Relaxed structures: P4/nmm BiOCl(001) on I-42m Cu2CdSnS4(001)

2 cells of BiOCl(001) on 1 of Cu2CdSnS4(001), with [1-10] along [100]; the film is strained by +1.0% and +1.0% in the plane and −1.1% along its normal. The learned potential PET-MAD placed the film on the substrate, for up to three pairs of terminations. DFT then relaxed up to 6 Å on each side of the interface, with the rest of the substrate held and the rest of the film rigid, and the same atoms of each slab alone.

The interface (12 Bi, 5 Cd, 12 Cl, 10 Cu, 12 O, 20 S and 5 Sn atoms), relaxed in r2SCAN+rVV10:
76
Lattice="5.559 0 0 0 5.559 0 0 0 60.48" pbc="T T F"
Cu 0.001 2.786 6.812
S 4.006 1.345 6.891
S 1.565 4.215 6.891
Cd 0.002 0 8.397
Sn 2.784 2.78 8.426
S 1.438 1.434 9.953
S 4.131 4.121 9.953
Cu 0.003 2.775 11.128
Cu 2.784 5.553 11.125
S 4.217 1.342 12.325
S 1.342 4.217 12.325
Sn 0 0 13.845
Cd 2.78 2.78 13.845
S 1.342 1.342 15.364
S 4.217 4.217 15.364
Cu 2.78 0 16.559
Cu 0 2.78 16.559
S 4.122 1.437 17.753
S 1.437 4.122 17.753
Cd 0 0 19.273
Sn 2.78 2.78 19.273
S 1.437 1.437 20.793
S 4.122 4.122 20.793
Cu 2.78 0 21.987
Cu 0 2.78 21.987
S 4.217 1.342 23.182
S 1.342 4.217 23.182
Sn 0 0 24.701
Cd 2.78 2.78 24.701
S 1.342 1.342 26.221
S 4.217 4.217 26.221
Cu 2.779 0 27.413
Cu 0 2.779 27.412
S 4.118 1.444 28.596
S 1.438 4.116 28.596
Cd 5.557 0 30.117
Sn 2.778 2.78 30.135
S 1.55 1.321 31.641
S 4.006 4.239 31.641
Cu 5.557 2.78 31.925
Cl 4.218 1.388 34.008
Cl 1.335 4.176 34.008
Bi 1.38 1.39 35.336
Bi 4.17 4.175 35.336
O 2.774 0.002 36.567
O 5.555 0.003 36.569
O 2.775 2.783 36.567
O 5.555 2.782 36.57
Bi 4.16 1.394 37.808
Bi 1.388 4.17 37.809
Cl 1.385 1.392 39.116
Cl 4.164 4.172 39.116
Cl 4.164 1.393 41.266
Cl 1.384 4.173 41.266
Bi 1.383 1.393 42.585
Bi 4.163 4.173 42.585
O 2.774 0.003 43.829
O 5.553 0.003 43.828
O 2.774 2.782 43.828
O 5.553 2.783 43.829
Bi 4.167 1.395 45.072
Bi 1.387 4.174 45.072
Cl 1.385 1.392 46.389
Cl 4.164 4.172 46.389
Cl 4.164 1.393 48.539
Cl 1.384 4.173 48.539
Bi 1.376 1.397 49.861
Bi 4.155 4.176 49.861
O 2.768 0.004 51.096
O 5.546 0.003 51.093
O 2.767 2.782 51.093
O 5.548 2.783 51.096
Bi 4.159 1.395 52.332
Bi 1.379 4.174 52.332
Cl 1.38 1.396 53.692
Cl 4.159 4.175 53.692

The strained slab of P4/nmm BiOCl(001) alone (12 Bi, 12 Cl and 12 O atoms), relaxed in r2SCAN+rVV10:
36
Lattice="5.559 0 0 0 5.559 0 0 0 33.6" pbc="T T F"
Cl 4.166 1.393 6.937
Cl 1.384 4.172 6.934
Bi 1.385 1.396 8.294
Bi 4.165 4.177 8.294
O 2.773 0.005 9.533
O 5.553 0.005 9.531
O 2.773 2.785 9.532
O 5.552 2.785 9.534
Bi 4.161 1.399 10.767
Bi 1.382 4.178 10.767
Cl 1.387 1.392 12.09
Cl 4.167 4.171 12.09
Cl 4.166 1.393 14.239
Cl 1.387 4.173 14.239
Bi 1.385 1.393 15.558
Bi 4.165 4.172 15.558
O 2.776 0.003 16.803
O 5.555 0.002 16.802
O 2.776 2.782 16.802
O 5.556 2.783 16.803
Bi 4.169 1.394 18.046
Bi 1.39 4.174 18.046
Cl 1.387 1.392 19.363
Cl 4.167 4.171 19.363
Cl 4.166 1.393 21.512
Cl 1.387 4.173 21.512
Bi 1.378 1.396 22.834
Bi 4.157 4.176 22.834
O 2.77 0.004 24.07
O 5.548 0.002 24.067
O 2.769 2.782 24.067
O 5.55 2.783 24.07
Bi 4.161 1.394 25.305
Bi 1.381 4.174 25.305
Cl 1.382 1.395 26.666
Cl 4.161 4.175 26.666
